Relaxed structures: AgRhSnS4

One point defect at a time was put into AgRhSnS4: Rh vacancy; S-on-Rh antisite. The perfect cell has 28 atoms. Its lattice was held, and the atoms relaxed.

AgRhSnS4 (Imma), relaxed in LDA (SIESTA):
{"group": "Imma", "cell": {"a": 7.217, "b": 7.37, "c": 10.318}, "sites": [["Ag", "4e", 0, 0.25, 0.6387], ["Rh", "4c", 0.25, 0.25, 0.25], ["S", "8h", 0, 0.0404, 0.2457], ["S", "8i", 0.2463, 0.25, 0.0216], ["Sn", "4a", 0, 0, 0]]}

A neutral Rh vacancy in AgRhSnS4 (Imma), 28-atom cell, relaxed in r2SCAN (our DFT code):
{"group": "P2/m", "cell": {"a": 7.309, "b": 7.469, "c": 10.41, "beta": 90.0}, "sites": [["Ag", "2m", 0.2574, 0, 0.6042], ["Ag", "2n", 0.2367, 0.5, 0.8849], ["Rh", "1a", 0, 0, 0], ["Rh", "1f", 0, 0.5, 0.5], ["Rh", "1h", 0.5, 0.5, 0.5], ["S", "2m", 0.0049, 0, 0.2309], ["S", "2m", 0.4893, 0, 0.2397], ["S", "2n", 0.0123, 0.5, 0.275], ["S", "2n", 0.4955, 0.5, 0.2707], ["S", "4o", 0.2326, 0.2214, 0.0077], ["S", "4o", 0.2494, 0.2922, 0.492], ["Sn", "4o", 0.2547, 0.2443, 0.2465]]}

A neutral Rh vacancy in AgRhSnS4 (Imma), 28-atom cell, relaxed in PBEsol (our DFT code):
{"group": "P2/m", "cell": {"a": 7.266, "b": 7.372, "c": 10.336, "beta": 90.0}, "sites": [["Ag", "2m", 0.256, 0, 0.6072], ["Ag", "2n", 0.2321, 0.5, 0.8829], ["Rh", "1a", 0, 0, 0], ["Rh", "1f", 0, 0.5, 0.5], ["Rh", "1h", 0.5, 0.5, 0.5], ["S", "2m", 0.0054, 0, 0.2298], ["S", "2m", 0.4975, 0, 0.2335], ["S", "2n", 0.0125, 0.5, 0.276], ["S", "2n", 0.4989, 0.5, 0.7281], ["S", "4o", 0.2342, 0.2208, 0.0046], ["S", "4o", 0.2498, 0.2918, 0.4926], ["Sn", "4o", 0.2585, 0.2441, 0.2452]]}

A neutral Rh vacancy in AgRhSnS4 (Imma), 28-atom cell, relaxed in LDA (SIESTA):
{"group": "P2/m", "cell": {"a": 7.217, "b": 7.37, "c": 10.318, "beta": 90.0}, "sites": [["Ag", "2m", 0.2598, 0, 0.6103], ["Ag", "2n", 0.2285, 0.5, 0.8838], ["Rh", "1a", 0, 0, 0], ["Rh", "1f", 0, 0.5, 0.5], ["Rh", "1h", 0.5, 0.5, 0.5], ["S", "2m", 0.0062, 0, 0.2296], ["S", "2m", 0.4957, 0, 0.7777], ["S", "2n", 0.0143, 0.5, 0.2758], ["S", "2n", 0.495, 0.5, 0.7281], ["S", "4o", 0.2366, 0.2201, 0.0024], ["S", "4o", 0.2505, 0.2898, 0.4936], ["Sn", "4o", 0.2614, 0.2444, 0.2447]]}

A neutral S-on-Rh antisite in AgRhSnS4 (Imma), 28-atom cell, relaxed in r2SCAN (our DFT code):
{"group": "P2/m", "cell": {"a": 7.309, "b": 7.469, "c": 10.41, "beta": 90.0}, "sites": [["Ag", "2m", 0.2438, 0, 0.6055], ["Ag", "2n", 0.2437, 0.5, 0.8832], ["Rh", "1a", 0, 0, 0], ["Rh", "1f", 0, 0.5, 0.5], ["Rh", "1h", 0.5, 0.5, 0.5], ["S", "1d", 0.5, 0, 0], ["S", "2m", 0.0114, 0, 0.2303], ["S", "2m", 0.4957, 0, 0.2328], ["S", "2n", 0.01, 0.5, 0.2732], ["S", "2n", 0.4929, 0.5, 0.2696], ["S", "4o", 0.2278, 0.223, 0.0063], ["S", "4o", 0.2502, 0.2912, 0.4925], ["Sn", "4o", 0.2505, 0.2512, 0.2481]]}

A neutral S-on-Rh antisite in AgRhSnS4 (Imma), 28-atom cell, relaxed in PBEsol (our DFT code):
{"group": "P2/m", "cell": {"a": 7.266, "b": 7.372, "c": 10.336, "beta": 90.0}, "sites": [["Ag", "2m", 0.2408, 0, 0.6072], ["Ag", "2n", 0.2421, 0.5, 0.8807], ["Rh", "1a", 0, 0, 0], ["Rh", "1f", 0, 0.5, 0.5], ["Rh", "1h", 0.5, 0.5, 0.5], ["S", "1d", 0.5, 0, 0], ["S", "2m", 0.011, 0, 0.229], ["S", "2m", 0.4979, 0, 0.7682], ["S", "2n", 0.0095, 0.5, 0.274], ["S", "2n", 0.4973, 0.5, 0.271], ["S", "4o", 0.2289, 0.222, 0.0037], ["S", "4o", 0.2501, 0.2917, 0.4937], ["Sn", "4o", 0.2532, 0.2509, 0.2473]]}

A neutral S-on-Rh antisite in AgRhSnS4 (Imma), 28-atom cell, relaxed in LDA (SIESTA):
{"group": "P2/m", "cell": {"a": 7.217, "b": 7.37, "c": 10.318, "beta": 90.0}, "sites": [["Ag", "2m", 0.2384, 0, 0.6062], ["Ag", "2n", 0.2411, 0.5, 0.8809], ["Rh", "1a", 0, 0, 0], ["Rh", "1f", 0, 0.5, 0.5], ["Rh", "1h", 0.5, 0.5, 0.5], ["S", "1d", 0.5, 0, 0], ["S", "2m", 0.0096, 0, 0.2289], ["S", "2m", 0.4941, 0, 0.7676], ["S", "2n", 0.0088, 0.5, 0.274], ["S", "2n", 0.4999, 0.5, 0.2712], ["S", "4o", 0.2306, 0.2224, 0.0029], ["S", "4o", 0.2501, 0.2908, 0.4949], ["Sn", "4o", 0.2543, 0.2506, 0.2479]]}
